Relaxed structures from a DFT study of the gas-phase protolysis MoH2Cp2 + CH3OH → MoH(CH3O)Cp2 + H2

They can include metastable forms and fragments. Learned potentials proposed many of the starting structures.

The reactants' complex (11 C, 16 H, 1 Mo and 1 O atoms, singlet), relaxed in ωB97X-D3(BJ):
29
pbc="F F F"
Mo 0.226 -0.069 0.735
C -0.938 -1.974 0.125
H -1.926 -1.952 -0.33
C -0.668 -2.056 1.517
H -1.415 -2.109 2.305
C 0.744 -2.048 1.706
H 1.262 -2.138 2.659
C 1.34 -1.969 0.404
H 2.408 -1.986 0.194
C 0.299 -1.916 -0.58
H 0.416 -1.892 -1.662
C 1.297 1.47 -0.541
H 1.389 1.41 -1.624
C 2.194 0.93 0.438
H 3.103 0.373 0.222
C 1.726 1.292 1.745
H 2.205 1.068 2.696
C 0.546 2.068 1.564
H -0.059 2.501 2.358
C 0.284 2.175 0.172
H -0.555 2.702 -0.277
H -1.237 0.37 0.042
H -0.832 0.228 1.992
C -2.271 0.671 -2.808
H -2.476 1.644 -2.323
H -2.531 0.759 -3.874
H -2.938 -0.086 -2.353
O -0.909 0.305 -2.723
H -0.684 0.229 -1.777
